Relaxed crystal structures

ZnPtS2 (P-3m1), relaxed in r2SCAN+rVV10:
{"group": "P-3m1", "cell": {"a": 3.692, "c": 13.057}, "sites": [["Zn", "2d", "1/3", "2/3", 0.1223], ["Pt", "1a", 0, 0, 0], ["Pt", "1b", 0, 0, 0.5], ["S", "2c", 0, 0, 0.184], ["S", "2d", "1/3", "2/3", 0.4115]]}

ZnPtS2 (P42/mmc), relaxed in r2SCAN+rVV10:
{"group": "P4_2/mmc", "cell": {"a": 3.641, "c": 11.442}, "sites": [["Pt", "2a", 0, 0, 0], ["Zn", "2f", 0.5, 0.5, 0.25], ["S", "4i", 0, 0.5, 0.129]]}

ZnPtS2 (P-4m2), relaxed in r2SCAN+rVV10:
{"group": "P-4m2", "cell": {"a": 3.596, "c": 116.495}, "sites": [["S", "1a", 0, 0, 0], ["S", "2e", 0, 0, 0.0255], ["S", "2e", 0, 0, 0.0511], ["S", "2e", 0, 0, 0.0766], ["S", "2e", 0, 0, 0.1022], ["S", "2e", 0, 0, 0.1277], ["S", "2e", 0, 0, 0.1533], ["S", "2e", 0, 0, 0.1788], ["S", "2e", 0, 0, 0.2044], ["S", "2e", 0, 0, 0.2299], ["S", "2e", 0, 0, 0.2555], ["S", "2f", 0.5, 0.5, 0.2798], ["S", "2e", 0, 0, 0.3042], ["S", "2f", 0.5, 0.5, 0.3287], ["S", "2e", 0, 0, 0.3532], ["S", "2f", 0.5, 0.5, 0.3776], ["S", "2e", 0, 0, 0.4021], ["S", "2f", 0.5, 0.5, 0.4266], ["S", "2e", 0, 0, 0.4511], ["S", "2f", 0.5, 0.5, 0.4755], ["S", "1d", 0, 0, 0.5], ["Pt", "2g", 0, 0.5, 0.0128], ["Pt", "2g", 0, 0.5, 0.9617], ["Pt", "2g", 0, 0.5, 0.0639], ["Pt", "2g", 0, 0.5, 0.9106], ["Pt", "2g", 0, 0.5, 0.115], ["Pt", "2g", 0, 0.5, 0.8595], ["Pt", "2g", 0, 0.5, 0.166], ["Pt", "2g", 0, 0.5, 0.8084], ["Pt", "2g", 0, 0.5, 0.2172], ["Pt", "2g", 0, 0.5, 0.7575], ["Zn", "2g", 0, 0.5, 0.2676], ["Zn", "2g", 0, 0.5, 0.708], ["Zn", "2g", 0, 0.5, 0.3165], ["Zn", "2g", 0, 0.5, 0.6591], ["Zn", "2g", 0, 0.5, 0.3654], ["Zn", "2g", 0, 0.5, 0.6101], ["Zn", "2g", 0, 0.5, 0.4143], ["Zn", "2g", 0, 0.5, 0.5612], ["Zn", "2g", 0, 0.5, 0.4633], ["Zn", "2g", 0, 0.5, 0.5122]]}

ZnPtS2 (Pnnm), relaxed in r2SCAN+rVV10:
{"group": "Pnnm", "cell": {"a": 6.685, "b": 12.218, "c": 3.644}, "sites": [["Pt", "2a", 0, 0, 0], ["Pt", "2c", 0, 0.5, 0], ["S", "4g", 0.3199, 0.0693, 0], ["S", "4g", 0.8948, 0.1811, 0], ["Zn", "4g", 0.2129, 0.2632, 0]]}

ZnPtS2 (P2/m), relaxed in r2SCAN+rVV10:
{"group": "P2/m", "cell": {"a": 6.547, "b": 3.613, "c": 64.388, "beta": 88.2}, "sites": [["Pt", "2m", 0.1092, 0, 0.0244], ["Pt", "2m", 0.329, 0, 0.0731], ["Pt", "2m", 0.5463, 0, 0.122], ["Pt", "2m", 0.7703, 0, 0.1705], ["Pt", "2m", -0.0196, 0, 0.22], ["Pt", "2n", 0.6093, 0.5, 0.0243], ["Pt", "2n", 0.8289, 0.5, 0.0733], ["Pt", "2n", 0.0465, 0.5, 0.1215], ["Pt", "2n", 0.2684, 0.5, 0.1716], ["Pt", "2n", 0.4807, 0.5, 0.2166], ["S", "2m", 0.4282, 0, 0.0383], ["S", "2m", 0.647, 0, 0.0872], ["S", "2m", 0.8664, 0, 0.1356], ["S", "2m", 0.0841, 0, 0.1854], ["S", "2m", 0.3064, 0, 0.231], ["S", "2m", 0.7908, 0, 0.0104], ["S", "2m", 0.0099, 0, 0.0592], ["S", "2m", 0.2287, 0, 0.1078], ["S", "2m", 0.4482, 0, 0.157], ["S", "2m", 0.669, 0, 0.2048], ["S", "2m", 0.8793, 0, 0.2567], ["Zn", "2m", 0.2245, 0, 0.266], ["S", "2n", 0.378, 0.5, 0.2805], ["Zn", "2n", 0.7373, 0.5, 0.2744], ["S", "2n", 0.8617, 0.5, 0.3092], ["Zn", "2n", 0.2206, 0.5, 0.3133], ["S", "2m", 0.3572, 0, 0.3304], ["Zn", "2m", 0.7209, 0, 0.3277], ["S", "2m", 0.8457, 0, 0.3615], ["Zn", "2m", 0.2069, 0, 0.3635], ["S", "2n", 0.3404, 0.5, 0.381], ["Zn", "2n", 0.7032, 0.5, 0.3795], ["S", "2n", 0.8299, 0.5, 0.4131], ["Zn", "2n", 0.192, 0.5, 0.4144], ["S", "2m", 0.3241, 0, 0.432], ["Zn", "2m", 0.6862, 0, 0.4309], ["S", "2m", 0.8164, 0, 0.4644], ["Zn", "2m", 0.1755, 0, 0.4655], ["S", "2n", 0.3073, 0.5, 0.4826], ["Zn", "2n", 0.6697, 0.5, 0.4812]]}

ZnPtS2 (R-3), relaxed in r2SCAN+rVV10:
{"group": "R-3", "cell": {"a": 12.936, "c": 8.946}, "sites": [["Pt", "18f", 0.1839, 0.0874, 0.1553], ["S", "18f", 0.0856, 0.1708, 0.2995], ["S", "18f", 0.2607, 0.2551, -0.0034], ["Zn", "18f", 0.2472, 0.3551, 0.2024]]}

ZnPt3S4 (P-43n), relaxed in r2SCAN+rVV10:
{"group": "P-43n", "cell": {"a": 6.466}, "sites": [["Zn", "2a", 0, 0, 0], ["Pt", "6c", 0.25, 0.5, 0], ["S", "8e", 0.2072, 0.2072, 0.2072]]}

ZnPtS2 (P2/m), relaxed in r2SCAN+rVV10:
{"group": "P2/m", "cell": {"a": 6.804, "b": 3.612, "c": 63.426, "beta": 87.25}, "sites": [["Pt", "2m", 0.1103, 0, 0.0241], ["Pt", "2m", 0.3317, 0, 0.0723], ["Pt", "2m", 0.5513, 0, 0.1207], ["Pt", "2m", 0.7762, 0, 0.1688], ["Pt", "2m", 0.9901, 0, 0.2176], ["Pt", "2n", 0.6103, 0.5, 0.0241], ["Pt", "2n", 0.8317, 0.5, 0.0725], ["Pt", "2n", 0.0513, 0.5, 0.1203], ["Pt", "2n", 0.2748, 0.5, 0.1698], ["Pt", "2n", 0.4892, 0.5, 0.2143], ["S", "2m", 0.4225, 0, 0.0367], ["S", "2m", 0.6433, 0, 0.0851], ["S", "2m", 0.8643, 0, 0.133], ["S", "2m", 0.0843, 0, 0.1822], ["S", "2m", 0.3074, 0, 0.2274], ["S", "2m", 0.7984, 0, 0.0115], ["S", "2m", 0.0194, 0, 0.0598], ["S", "2m", 0.24, 0, 0.1079], ["S", "2m", 0.4615, 0, 0.1564], ["S", "2m", 0.6833, 0, 0.204], ["S", "2m", 0.9018, 0, 0.2549], ["Zn", "2m", 0.2367, 0, 0.2636], ["S", "2n", 0.3957, 0.5, 0.2764], ["Zn", "2n", 0.7409, 0.5, 0.2703], ["Zn", "2n", 0.434, 0.5, 0.3128], ["S", "2n", 0.7811, 0.5, 0.3086], ["Zn", "2m", 0.9199, 0, 0.3247], ["S", "2m", 0.2685, 0, 0.3266], ["S", "2m", 0.8766, 0, 0.3622], ["Zn", "2m", 0.2239, 0, 0.3634], ["S", "2n", 0.3726, 0.5, 0.3777], ["Zn", "2n", 0.7211, 0.5, 0.3777], ["Zn", "2n", 0.3689, 0.5, 0.4146], ["S", "2n", 0.7167, 0.5, 0.4151], ["Zn", "2m", 0.86, 0, 0.4302], ["S", "2m", 0.2087, 0, 0.429], ["S", "2m", 0.8392, 0, 0.4674], ["Zn", "2m", 0.1877, 0, 0.4661], ["S", "2n", 0.3338, 0.5, 0.4807], ["Zn", "2n", 0.6811, 0.5, 0.4822]]}

ZnPtS2 (P2/m), no spin, relaxed in r2SCAN+rVV10:
{"group": "P2/m", "cell": {"a": 6.617, "b": 3.617, "c": 25.585, "beta": 90.79}, "sites": [["Pt", "2m", 0.1259, 0, 0.0604], ["Pt", "2m", 0.3596, 0, 0.184], ["Pt", "2n", 0.6247, 0.5, 0.064], ["Pt", "2n", 0.8581, 0.5, 0.1754], ["S", "2m", 0.4445, 0, 0.097], ["S", "2m", 0.6885, 0, 0.2109], ["S", "2m", 0.7986, 0, 0.0281], ["S", "2m", 0.0428, 0, 0.1469], ["S", "2m", 0.2793, 0, 0.2761], ["Zn", "2m", 0.6272, 0, 0.2995], ["S", "2n", 0.7868, 0.5, 0.3361], ["Zn", "2n", 0.14, 0.5, 0.3191], ["S", "2n", 0.287, 0.5, 0.4059], ["Zn", "2n", 0.6434, 0.5, 0.4195], ["S", "2m", 0.7886, 0, 0.461], ["Zn", "2m", 0.1456, 0, 0.4484]]}

ZnPtS2 (P-4m2), relaxed in r2SCAN+rVV10:
{"group": "P-4m2", "cell": {"a": 3.601, "c": 34.88}, "sites": [["Zn", "2g", 0, 0.5, 0.296], ["Zn", "2g", 0, 0.5, 0.4592], ["Zn", "2g", 0, 0.5, 0.6224], ["Pt", "2g", 0, 0.5, 0.1279], ["Pt", "2g", 0, 0.5, 0.7874], ["Pt", "2g", 0, 0.5, 0.9574], ["S", "1a", 0, 0, 0], ["S", "1c", 0.5, 0.5, 0.5], ["S", "2e", 0, 0, 0.0852], ["S", "2e", 0, 0, 0.1705], ["S", "2e", 0, 0, 0.2557], ["S", "2e", 0, 0, 0.4184], ["S", "2f", 0.5, 0.5, 0.3368]]}
